Relaxed structures from a DFT study of an O vacancy holding one H in amorphous In-Zn oxide (In:Zn = 2:1)

They can include metastable forms and reference structures, such as a clean host or a free molecule. Learned potentials proposed many of the starting structures, and made any amorphous part.

A periodic cell (HIn48O95Zn24, charge -1), relaxed in HSE06:
168
Lattice="12.9793 0 0 0 12.9793 0 0 0 12.9793" pbc="T T T"
O 10.56 5.171 0.08
In 7.375 1.635 0.279
Zn 10.31 3.271 0.416
In 12.545 10.999 0.403
O 0.332 1.71 0.487
In 4.275 7.632 0.51
O 4.78 5.628 0.614
O 2.207 6.978 0.605
In 10.331 8.655 0.565
O 10.912 12.492 0.566
O 12.079 7.241 0.764
Zn 7.131 9.986 0.806
O 8.993 10.457 0.834
O 5.29 1.366 0.903
Zn 7.628 6.77 0.869
In 2.708 4.888 0.99
O 6.312 8.224 1.026
O 8.493 3.145 1.066
O 3.994 9.656 1.108
Zn 1.909 0.535 1.242
O 7.714 0.171 1.761
O 11.512 9.822 1.828
In 5.635 12.372 1.771
In 0.335 3.177 1.947
Zn 0.718 7.314 1.882
O 9.274 7.366 1.909
In 2.299 10.486 1.944
O 0.756 11.991 1.881
O 11.261 3.723 2.189
In 10.838 5.893 2.172
O 3.471 12.359 2.171
In 9.657 12.09 2.26
O 2.155 2.027 2.498
O 1.067 5.119 2.51
O 3.896 4.091 2.643
O 7.205 5.758 2.577
Zn 8.223 4.071 2.719
O 6.447 10.631 2.686
In 4.235 2.062 2.768
In 5.212 5.597 2.861
O 4.003 7.304 2.878
O 1.179 8.962 2.941
In 5.124 9.082 2.887
O 9.734 1.07 3.443
O 12.104 7.037 3.475
Zn 12.86 12.757 3.479
O 5.55 0.616 3.59
O 12.775 1.815 3.606
In 12.106 9.255 3.662
O 11.302 11.691 3.824
In 7.613 0.977 3.871
In 8.31 7.095 3.933
In 10.93 2.629 4.041
O 9.549 5.34 3.957
O 3.547 10.161 3.979
O 8.512 11.829 4.038
Zn 3.24 12.319 4.09
O 7.534 3.05 4.178
Zn 2.673 8.213 4.176
O 6.467 8.235 4.31
In 0.429 5.662 4.433
In 7.47 10.163 4.549
O 9.146 8.886 4.702
O 1.332 12.891 4.833
In 1.451 2.095 4.857
O 3.586 2.161 4.853
O 5.432 5.079 4.92
O 11.875 4.274 5.033
In 10.052 12.56 5.295
O 1.64 4.247 5.438
O 1.484 7.219 5.36
Zn 7.315 4.391 5.516
In 3.719 4.148 5.676
O 12.035 9.319 5.696
O 7.651 6.323 5.927
O 3.933 8.219 5.875
O 8.08 0.643 6.017
O 10.764 1.489 5.951
In 5.582 6.959 6.024
O 3.596 12.301 5.985
In 10.346 5.165 6.061
In 4.091 10.268 6.125
O 6.295 10.665 6.21
Zn 4.238 1.174 6.416
In 10.132 9.145 6.505
Zn 0.58 8.616 6.576
O 9.742 11.187 6.835
In 1.512 12.183 6.812
O 8.777 4.024 6.931
O 0.815 2.205 6.991
O 10.258 7.034 6.993
Zn 2.668 7.06 7.01
O 1.896 10.107 7.02
O 4.058 5.701 7.101
Zn 6.893 12.53 7.063
In 9.124 2.001 7.249
Zn 0.676 4.274 7.259
Zn 12.117 1.334 7.378
O 3.646 2.872 7.36
Zn 8.18 7.084 7.672
O 12.647 12.484 7.723
O 5.405 0.592 7.806
O 11.805 4.703 7.846
O 0.548 7.179 7.902
O 6.122 7.686 7.921
In 6.479 9.74 8.219
O 8.646 9.048 8.259
O 4.41 10.418 8.26
O 2.4 0.068 8.549
O 6.222 3.85 8.62
O 10.777 1.928 8.68
In 2.118 2.163 8.73
In 11.589 6.676 8.653
In 4.149 4.398 8.817
O 1.942 4.668 8.802
O 7.221 11.613 8.775
O 8.024 1.424 8.911
Zn 7.999 4.479 8.894
O 3.007 7.775 8.923
In 9.27 11.175 8.895
In 2.469 9.772 9.086
H 11.049 10.366 9.091
In 4.262 12.348 9.155
In 6.056 1.933 9.384
O 8.477 6.385 9.473
Zn 1.554 6.458 9.493
In 12.334 11.866 9.641
In 11.576 3.505 9.756
In 4.879 7.56 9.838
O 0.585 10.142 9.838
O 3.871 2.447 9.973
O 0.51 2.488 10.106
O 9.268 3.759 10.196
O 10.362 12.525 10.206
O 6.3 8.967 10.285
In 9.414 1.528 10.438
O 4.688 5.62 10.432
In 8.283 8.397 10.409
In 12.028 8.768 10.359
O 11.525 5.433 10.496
O 5.456 0.239 10.629
O 3.318 11.057 10.637
O 8.471 10.506 10.828
O 0.675 7.303 11.064
Zn 6.927 11.94 11.067
In 9.349 5.55 11.364
O 6.276 2.727 11.645
O 3.83 8.41 11.587
Zn 1.884 11.868 11.642
O 12.967 12.375 11.568
O 8.278 0.345 11.833
O 10.883 2.285 11.779
In 1.472 2.61 11.924
O 9.497 7.671 11.864
In 4.38 1.637 11.969
In 5.711 4.693 11.971
O 11.303 9.932 11.991
Zn 1.86 8.394 12.148
Zn 4.485 10.242 12.075
In 9.698 11.568 12.086
O 7.452 5.733 12.249
O 2.562 0.635 12.294
In 12.526 5.874 12.272
Zn 11.945 0.842 12.455
O 3.308 3.399 12.586
O 5.989 11.269 12.768
O 0.783 4.363 12.933
O 1.474 10.184 12.891

A periodic cell (HIn48O95Zn24, charge +1), relaxed in r2SCAN:
168
Lattice="12.9793 0 0 0 12.9793 0 0 0 12.9793" pbc="T T T"
O 10.551 5.174 0.073
In 7.417 1.592 0.243
Zn 10.344 3.25 0.408
In 12.561 11.014 0.398
O 0.336 1.745 0.5
In 4.236 7.636 0.53
O 10.909 12.477 0.539
O 2.157 6.997 0.633
O 4.771 5.63 0.654
In 10.354 8.704 0.679
O 12.053 7.274 0.789
Zn 7.101 9.961 0.822
O 8.968 10.408 0.815
O 5.323 1.38 0.904
Zn 7.563 6.735 0.882
O 8.49 3.178 0.979
In 2.675 4.896 1.041
O 6.282 8.204 1.054
O 3.985 9.673 1.12
Zn 1.895 0.566 1.267
O 7.76 0.126 1.724
In 5.667 12.389 1.798
Zn 0.691 7.349 1.94
O 9.233 7.359 1.851
O 11.482 9.936 1.896
O 0.76 12.02 1.891
In 0.282 3.189 1.983
In 2.307 10.521 1.991
O 11.19 3.72 2.184
In 10.864 5.918 2.189
O 3.502 12.44 2.216
In 9.723 11.975 2.258
O 2.126 2.063 2.52
O 1.005 5.144 2.512
O 7.228 5.694 2.564
In 4.231 2.054 2.745
O 3.845 4.111 2.739
Zn 8.317 4.075 2.662
O 6.435 10.623 2.7
In 5.218 5.597 2.866
O 3.959 7.286 2.926
In 5.087 9.076 2.919
O 1.183 8.984 3.004
O 9.862 0.891 3.383
O 12.137 7.097 3.495
Zn 12.835 12.794 3.476
O 5.667 0.719 3.597
O 12.705 1.819 3.613
In 12.125 9.378 3.749
In 7.737 0.934 3.837
O 9.612 5.436 3.937
In 8.328 7.117 3.905
In 10.8 2.622 4.033
O 3.516 10.189 3.983
O 11.42 11.588 3.951
O 8.578 11.761 4.048
Zn 3.206 12.36 4.114
Zn 2.616 8.204 4.236
O 8.183 3.01 4.259
O 6.473 8.197 4.296
In 0.41 5.681 4.47
In 7.458 10.147 4.552
O 9.17 8.901 4.689
In 1.435 2.109 4.812
O 3.593 2.111 4.833
O 1.332 12.902 4.805
O 5.566 4.931 4.896
O 11.882 4.243 5.032
In 10.11 12.501 5.33
O 1.651 4.244 5.412
Zn 7.414 4.347 5.458
In 3.745 4.117 5.601
O 1.451 7.205 5.553
O 3.986 8.206 5.824
O 12.035 9.302 5.782
O 10.728 1.492 5.934
O 7.694 6.296 5.894
O 8.077 0.572 6.01
In 10.338 5.157 6.016
In 5.633 6.902 5.986
O 3.584 12.322 6.01
In 4.058 10.274 6.109
O 6.273 10.665 6.208
Zn 4.263 1.187 6.393
In 10.123 9.121 6.519
Zn 0.545 8.614 6.707
In 1.486 12.173 6.779
O 9.835 11.172 6.941
O 0.82 2.198 6.976
O 8.785 4.024 6.968
O 4.12 5.671 7.031
O 10.194 7.013 6.996
Zn 2.802 7.082 6.992
O 1.897 10.094 6.992
Zn 6.832 12.529 7.05
In 9.098 1.976 7.226
Zn 0.675 4.237 7.219
Zn 12.105 1.377 7.296
O 3.615 2.873 7.34
Zn 8.158 7.056 7.641
O 12.587 12.498 7.632
O 5.375 0.614 7.819
O 11.812 4.683 7.85
O 6.139 7.617 7.933
In 6.406 9.701 8.191
O 0.163 7.582 8.314
O 8.612 9.063 8.251
O 4.371 10.405 8.253
O 6.226 3.854 8.632
O 2.299 12.96 8.627
O 10.801 1.864 8.69
In 2.126 2.105 8.707
O 1.898 4.782 8.717
In 11.324 6.578 8.718
In 4.125 4.39 8.786
Zn 8.008 4.473 8.838
O 7.075 11.598 8.806
O 8.033 1.305 8.885
O 2.936 7.775 8.864
In 9.12 11.212 8.878
In 2.445 9.809 9.078
In 4.255 12.346 9.167
In 6.086 1.933 9.406
O 8.666 6.382 9.447
Zn 1.44 6.505 9.437
In 12.539 12.21 9.637
In 11.608 3.473 9.748
O 0.549 10.338 9.755
In 4.795 7.539 9.857
O 3.837 2.449 9.98
O 0.523 2.444 10.093
O 9.237 3.685 10.146
O 10.45 12.323 10.101
In 12.189 8.852 10.235
In 8.183 8.349 10.34
O 6.224 8.956 10.295
In 9.444 1.46 10.399
O 4.611 5.594 10.433
O 11.46 5.433 10.518
O 5.456 0.241 10.648
O 3.322 11.048 10.658
O 8.464 10.435 10.8
O 0.626 7.371 11.069
Zn 6.894 11.899 11.074
H 10.346 7.831 11.274
In 9.271 5.369 11.4
O 6.311 2.724 11.619
O 3.776 8.404 11.59
O 0.037 12.456 11.621
O 10.891 2.278 11.747
Zn 1.935 11.883 11.702
O 8.324 0.27 11.777
O 9.55 7.653 11.82
In 1.503 2.625 11.924
In 4.398 1.63 11.979
In 5.638 4.67 11.981
O 11.309 9.888 12.029
Zn 4.484 10.229 12.082
In 9.729 11.493 12.054
O 7.383 5.844 12.163
Zn 1.83 8.407 12.191
O 2.573 0.654 12.335
In 12.526 5.905 12.284
Zn 11.93 0.87 12.537
O 3.358 3.429 12.612
O 5.993 11.249 12.767
O 0.784 4.382 12.909
O 1.487 10.205 12.9

A periodic cell (HIn48O95Zn24, charge +1), relaxed in HSE06:
168
Lattice="12.9793 0 0 0 12.9793 0 0 0 12.9793" pbc="T T T"
O 10.551 5.164 0.06
In 7.405 1.602 0.259
Zn 10.342 3.25 0.433
O 0.356 1.728 0.527
O 2.244 6.943 0.541
In 4.3 7.623 0.475
In 12.557 10.999 0.453
O 4.83 5.628 0.586
O 10.902 12.473 0.57
In 10.376 8.703 0.744
Zn 7.142 9.977 0.824
O 5.318 1.372 0.904
In 2.746 4.88 0.949
Zn 7.584 6.737 0.878
O 12.081 7.197 0.865
O 9.011 10.428 0.869
O 8.489 3.171 0.987
O 6.315 8.217 1.015
O 3.981 9.629 1.097
Zn 1.93 0.531 1.281
O 7.704 0.152 1.75
In 5.625 12.357 1.748
Zn 0.81 7.207 1.872
O 9.268 7.332 1.888
O 0.774 11.975 1.915
In 0.373 3.207 1.973
O 11.584 9.846 1.951
In 2.304 10.459 1.987
O 3.475 12.336 2.139
O 11.288 3.724 2.172
In 10.837 5.854 2.198
In 9.654 12.157 2.288
O 2.182 2.031 2.535
O 1.079 5.185 2.53
O 3.896 4.092 2.595
O 7.201 5.736 2.553
Zn 8.177 4.01 2.684
O 6.427 10.612 2.676
In 4.278 2.082 2.773
In 5.205 5.595 2.85
O 3.978 7.285 2.887
In 5.097 9.063 2.884
O 1.23 8.832 2.964
O 9.645 1.168 3.418
Zn 12.866 12.767 3.496
O 5.503 0.552 3.597
O 12.788 1.84 3.608
O 12.008 6.968 3.618
In 12.19 9.099 3.705
O 11.242 11.838 3.821
In 7.562 0.96 3.89
O 9.507 5.27 3.925
In 8.301 7.074 3.909
In 10.936 2.625 4.033
O 3.53 10.167 3.971
O 7.345 3.033 4.104
O 8.485 11.846 4.067
Zn 3.325 12.354 4.072
Zn 2.664 8.161 4.238
O 6.464 8.214 4.289
In 0.425 5.657 4.484
In 7.448 10.157 4.52
O 9.12 8.876 4.693
In 1.497 2.093 4.822
O 1.365 12.907 4.811
O 3.638 2.198 4.86
O 5.41 5.096 4.903
O 11.868 4.256 5.057
In 10.02 12.561 5.336
O 1.646 4.238 5.429
Zn 7.287 4.356 5.466
O 1.44 7.204 5.556
In 3.72 4.169 5.697
O 12.046 9.352 5.705
O 3.966 8.227 5.846
O 10.734 1.5 5.95
O 7.669 6.28 5.887
O 8.064 0.628 6.046
In 10.299 5.16 5.992
In 5.615 6.954 5.985
O 3.612 12.328 5.989
In 4.071 10.288 6.105
O 6.286 10.665 6.201
Zn 4.262 1.203 6.411
In 10.138 9.146 6.465
Zn 0.529 8.642 6.699
In 1.52 12.189 6.773
O 8.757 3.994 6.901
O 9.859 11.184 6.928
O 0.835 2.193 6.985
O 10.208 7.027 6.951
Zn 2.791 7.091 7.013
O 1.901 10.116 7.001
O 4.124 5.702 7.126
Zn 6.835 12.529 7.06
Zn 0.658 4.225 7.248
Zn 12.12 1.35 7.307
In 9.126 1.982 7.272
O 3.619 2.887 7.377
Zn 8.166 7.089 7.614
O 12.646 12.498 7.678
O 5.388 0.62 7.83
O 11.784 4.684 7.86
O 6.158 7.658 7.9
O 8.644 9.076 8.237
In 6.426 9.723 8.188
O 4.39 10.427 8.25
O 0.143 7.586 8.295
O 2.354 0.007 8.591
O 10.814 1.856 8.71
In 2.132 2.107 8.722
O 6.233 3.86 8.676
O 1.891 4.797 8.73
In 11.309 6.586 8.699
In 4.12 4.393 8.836
Zn 8.028 4.46 8.827
O 7.125 11.599 8.8
O 8.048 1.35 8.927
O 2.929 7.809 8.882
In 9.154 11.184 8.877
In 2.455 9.838 9.07
In 4.269 12.357 9.176
In 6.087 1.936 9.411
O 8.707 6.394 9.415
Zn 1.423 6.526 9.438
In 11.606 3.482 9.745
In 12.526 12.165 9.661
In 4.805 7.556 9.823
O 0.553 10.315 9.765
O 3.855 2.446 9.975
O 0.531 2.473 10.095
O 9.277 3.701 10.136
O 10.453 12.296 10.111
In 8.228 8.355 10.323
In 12.19 8.84 10.253
O 6.269 8.925 10.257
In 9.463 1.455 10.427
O 4.664 5.624 10.431
O 11.486 5.442 10.512
O 5.465 0.252 10.65
O 3.318 11.061 10.649
O 8.491 10.432 10.808
O 0.611 7.367 11.09
Zn 6.923 11.927 11.085
H 10.354 7.887 11.331
In 9.322 5.39 11.372
O 6.308 2.732 11.637
O 3.811 8.416 11.562
O 0.023 12.437 11.633
Zn 1.925 11.87 11.723
O 8.346 0.277 11.809
O 10.895 2.263 11.766
O 9.553 7.678 11.845
In 1.475 2.595 11.934
In 5.737 4.7 11.935
In 4.392 1.646 11.981
O 7.454 5.854 12.142
O 11.318 9.871 12.091
Zn 4.479 10.238 12.083
In 9.745 11.467 12.084
Zn 1.866 8.404 12.167
O 2.578 0.649 12.322
In 12.52 5.888 12.298
Zn 11.938 0.857 12.568
O 3.314 3.403 12.555
O 6.003 11.246 12.759
O 0.783 4.371 12.934
O 1.477 10.188 12.909

A periodic cell (HIn48O95Zn24, charge +1), relaxed in r2SCAN:
168
Lattice="12.9793 0 0 0 12.9793 0 0 0 12.9793" pbc="T T T"
O 10.572 5.188 0.05
In 7.405 1.617 0.271
Zn 10.304 3.285 0.381
In 12.545 11.021 0.396
O 0.326 1.729 0.5
In 4.233 7.617 0.547
O 10.902 12.486 0.539
O 4.768 5.605 0.646
O 2.158 6.974 0.606
In 10.322 8.663 0.557
O 12.076 7.293 0.748
Zn 7.095 9.976 0.839
O 8.952 10.422 0.793
O 5.307 1.393 0.913
Zn 7.604 6.76 0.871
O 8.474 3.194 1.01
In 2.672 4.873 1.028
O 6.284 8.212 1.033
O 3.969 9.665 1.12
Zn 1.882 0.573 1.272
O 7.746 0.13 1.731
O 11.429 9.91 1.827
In 5.652 12.403 1.817
Zn 0.695 7.33 1.91
O 9.248 7.371 1.868
O 0.745 12.02 1.89
In 0.254 3.19 1.965
In 2.297 10.528 1.98
O 11.168 3.727 2.174
In 10.863 5.929 2.163
O 3.485 12.445 2.227
In 9.713 11.952 2.255
O 2.11 2.073 2.518
O 1 5.135 2.494
O 7.232 5.707 2.555
O 3.837 4.117 2.745
Zn 8.339 4.102 2.687
O 6.427 10.632 2.707
In 4.214 2.061 2.753
In 5.229 5.582 2.857
O 3.98 7.283 2.893
O 1.174 8.982 2.942
In 5.092 9.082 2.908
O 9.858 0.883 3.386
O 12.131 7.095 3.466
Zn 12.803 12.802 3.466
O 5.659 0.735 3.606
O 12.686 1.827 3.606
In 12.129 9.362 3.657
In 7.734 0.945 3.83
O 9.62 5.434 3.937
In 8.331 7.111 3.894
O 11.393 11.571 3.912
In 10.781 2.631 4.029
O 3.492 10.168 3.966
O 8.559 11.761 4.047
Zn 3.159 12.38 4.114
Zn 2.642 8.195 4.17
O 8.194 3.015 4.275
O 6.473 8.194 4.283
In 0.406 5.673 4.445
In 7.444 10.146 4.555
O 9.158 8.9 4.682
In 1.412 2.123 4.812
O 3.571 2.116 4.834
O 1.292 12.91 4.801
O 5.564 4.945 4.902
O 11.878 4.246 5.021
In 10.098 12.506 5.314
O 1.652 4.254 5.424
O 1.512 7.195 5.413
Zn 7.416 4.349 5.474
In 3.747 4.128 5.607
O 12.106 9.317 5.704
O 10.713 1.489 5.938
O 7.712 6.292 5.887
O 3.984 8.206 5.853
O 8.057 0.588 6.001
In 10.341 5.154 6.03
In 5.646 6.929 5.983
O 3.541 12.33 6.003
In 3.999 10.275 6.09
O 6.208 10.659 6.169
Zn 4.242 1.186 6.394
In 10.214 9.132 6.425
Zn 0.616 8.596 6.592
In 1.446 12.189 6.777
O 9.783 11.138 6.899
O 0.806 2.197 6.972
O 8.781 4.037 6.994
O 10.226 7.036 7.014
Zn 2.754 7.056 6.982
O 1.874 10.106 6.984
Zn 6.78 12.511 6.957
O 4.134 5.689 7.058
In 9.078 1.984 7.228
Zn 0.693 4.258 7.223
Zn 12.086 1.389 7.314
O 3.619 2.868 7.333
O 12.539 12.491 7.628
Zn 8.2 6.978 7.658
O 5.351 0.576 7.815
O 11.824 4.668 7.822
O 6.296 7.721 7.859
O 0.479 7.264 7.991
In 6.278 9.746 8.203
O 4.296 10.447 8.247
O 9.08 9.054 8.525
O 2.228 -0.001 8.643
O 6.239 3.798 8.609
In 11.581 6.625 8.631
O 10.772 1.893 8.689
In 2.1 2.147 8.714
O 7.116 11.55 8.655
In 4.163 4.361 8.783
O 1.94 4.683 8.777
O 8.044 1.264 8.9
Zn 7.983 4.487 8.902
O 2.991 7.777 8.883
H 9.908 8.683 8.92
In 9.133 11.316 8.879
In 2.387 9.783 9.082
In 4.176 12.374 9.185
In 6.087 1.884 9.395
O 8.453 6.413 9.486
Zn 1.545 6.452 9.471
In 12.558 12.171 9.635
In 11.583 3.503 9.743
O 0.461 10.246 9.714
In 4.788 7.527 9.921
O 3.856 2.39 9.963
O 0.487 2.435 10.097
O 10.463 12.346 10.111
O 9.258 3.753 10.186
O 6.176 8.995 10.276
In 9.429 1.525 10.421
O 4.654 5.571 10.427
In 12.043 8.812 10.362
O 11.513 5.476 10.46
O 5.456 0.199 10.646
In 8.091 8.366 10.601
O 3.279 11.031 10.661
O 8.357 10.545 10.818
O 0.633 7.376 11.02
Zn 6.877 11.927 11.179
In 9.334 5.554 11.356
O 6.306 2.708 11.616
O 3.773 8.398 11.616
O 0.038 12.453 11.616
Zn 1.925 11.886 11.725
O 8.321 0.323 11.8
O 10.893 2.291 11.755
O 9.553 7.69 11.813
In 1.478 2.611 11.919
In 4.393 1.633 11.98
In 5.694 4.669 11.991
O 11.298 9.955 11.981
Zn 4.437 10.242 12.114
In 9.7 11.535 12.057
O 7.391 5.862 12.166
Zn 1.817 8.401 12.186
O 2.576 0.646 12.344
In 12.529 5.903 12.262
Zn 11.919 0.87 12.523
O 3.331 3.412 12.595
O 5.942 11.265 12.819
O 0.77 4.371 12.901
O 1.468 10.199 12.893

A periodic cell (HIn48O95Zn24, charge +1), relaxed in HSE06:
168
Lattice="12.9793 0 0 0 12.9793 0 0 0 12.9793" pbc="T T T"
O 10.559 5.176 0.041
In 7.388 1.615 0.28
Zn 10.301 3.278 0.387
In 12.535 11.009 0.403
O 0.332 1.73 0.506
O 10.89 12.464 0.54
O 4.766 5.621 0.614
O 2.172 6.964 0.623
In 4.233 7.622 0.588
In 10.321 8.651 0.558
O 12.068 7.251 0.748
O 8.966 10.432 0.811
O 5.296 1.377 0.909
Zn 7.596 6.771 0.858
Zn 7.1 9.987 0.852
O 8.477 3.163 1.015
In 2.685 4.872 0.996
O 6.279 8.225 1.028
O 3.953 9.662 1.146
Zn 1.894 0.558 1.272
O 7.725 0.144 1.747
O 11.48 9.845 1.808
In 5.633 12.402 1.821
Zn 0.69 7.29 1.911
O 9.258 7.361 1.871
O 0.74 12.005 1.891
In 0.293 3.184 1.968
In 2.278 10.512 1.989
O 11.214 3.718 2.169
In 10.857 5.908 2.154
O 3.472 12.403 2.216
In 9.669 12.019 2.25
O 2.131 2.043 2.534
O 1.037 5.111 2.513
O 7.208 5.72 2.543
O 3.872 4.098 2.652
Zn 8.291 4.088 2.68
O 6.415 10.637 2.71
In 4.221 2.07 2.765
In 5.216 5.58 2.845
O 3.997 7.291 2.895
O 1.18 8.956 2.943
In 5.09 9.093 2.917
O 9.809 0.95 3.406
O 12.135 7.057 3.462
Zn 12.815 12.782 3.479
O 5.617 0.707 3.6
O 12.73 1.827 3.613
In 12.139 9.319 3.632
In 7.687 0.956 3.847
O 9.603 5.394 3.897
In 8.325 7.093 3.875
O 11.341 11.604 3.865
In 10.854 2.62 4.023
O 3.487 10.158 3.975
O 8.536 11.777 4.043
Zn 3.16 12.374 4.108
O 7.95 3.017 4.232
Zn 2.649 8.187 4.183
O 6.478 8.2 4.263
In 0.412 5.659 4.446
In 7.44 10.147 4.547
O 9.121 8.882 4.706
In 1.44 2.117 4.826
O 1.294 12.912 4.825
O 3.584 2.168 4.851
O 5.48 5.005 4.896
O 11.855 4.26 5.026
In 10.071 12.518 5.297
O 1.646 4.251 5.434
O 1.518 7.179 5.427
Zn 7.349 4.336 5.473
In 3.728 4.159 5.669
O 12.101 9.308 5.663
O 7.729 6.236 5.829
O 10.722 1.477 5.939
In 5.664 6.952 5.949
O 3.993 8.222 5.868
O 8.068 0.599 6.007
In 10.296 5.155 5.997
O 3.544 12.339 5.996
In 4 10.29 6.082
O 6.19 10.685 6.132
Zn 4.232 1.198 6.408
In 10.221 9.147 6.403
Zn 0.61 8.598 6.58
In 1.468 12.203 6.794
O 9.808 11.146 6.888
Zn 6.776 12.514 6.944
O 0.82 2.193 6.984
O 8.784 4.011 6.975
O 10.24 7.038 6.98
Zn 2.785 7.069 6.999
O 1.873 10.121 6.988
O 4.17 5.712 7.101
In 9.095 1.974 7.239
Zn 0.69 4.251 7.244
Zn 12.095 1.375 7.325
O 3.626 2.884 7.357
Zn 8.246 6.979 7.602
O 6.459 7.806 7.685
O 12.583 12.495 7.671
O 5.361 0.585 7.82
O 11.819 4.671 7.83
O 0.461 7.298 8.011
In 6.262 9.752 8.168
O 4.297 10.466 8.238
O 2.283 0.027 8.62
In 11.568 6.62 8.618
O 9.19 9.082 8.557
O 7.137 11.527 8.616
O 10.775 1.887 8.701
In 2.112 2.155 8.728
O 6.24 3.804 8.653
In 4.171 4.372 8.807
O 1.96 4.711 8.768
O 8.048 1.298 8.915
Zn 8.002 4.48 8.897
O 2.996 7.809 8.914
H 10.02 8.721 8.941
In 9.133 11.302 8.867
In 2.388 9.808 9.069
In 4.196 12.379 9.186
In 6.083 1.888 9.398
O 8.488 6.412 9.453
Zn 1.53 6.47 9.467
In 11.574 3.508 9.735
O 0.467 10.233 9.724
In 12.515 12.119 9.651
O 3.865 2.4 9.966
In 4.722 7.538 10.033
O 0.505 2.485 10.097
O 10.444 12.314 10.107
O 9.276 3.757 10.192
O 6.197 8.914 10.189
In 9.425 1.533 10.433
O 4.664 5.575 10.446
In 12.071 8.785 10.375
O 11.52 5.473 10.456
In 8.13 8.37 10.526
O 5.457 0.207 10.642
O 3.277 11.037 10.653
O 8.332 10.547 10.82
O 0.633 7.362 11.048
Zn 6.878 11.949 11.216
In 9.336 5.562 11.348
O 6.288 2.709 11.64
O 0.02 12.441 11.61
O 3.769 8.422 11.676
Zn 1.91 11.891 11.714
O 8.33 0.33 11.816
O 10.889 2.269 11.759
O 9.495 7.693 11.837
In 1.462 2.611 11.926
In 4.381 1.643 11.981
In 5.716 4.671 11.993
O 11.298 9.94 11.98
In 9.695 11.509 12.055
O 7.411 5.821 12.175
Zn 1.804 8.391 12.222
Zn 4.392 10.278 12.168
O 2.572 0.647 12.333
In 12.513 5.877 12.261
Zn 11.917 0.859 12.542
O 3.302 3.4 12.582
O 5.93 11.273 12.837
O 0.77 4.374 12.91
O 1.461 10.203 12.901
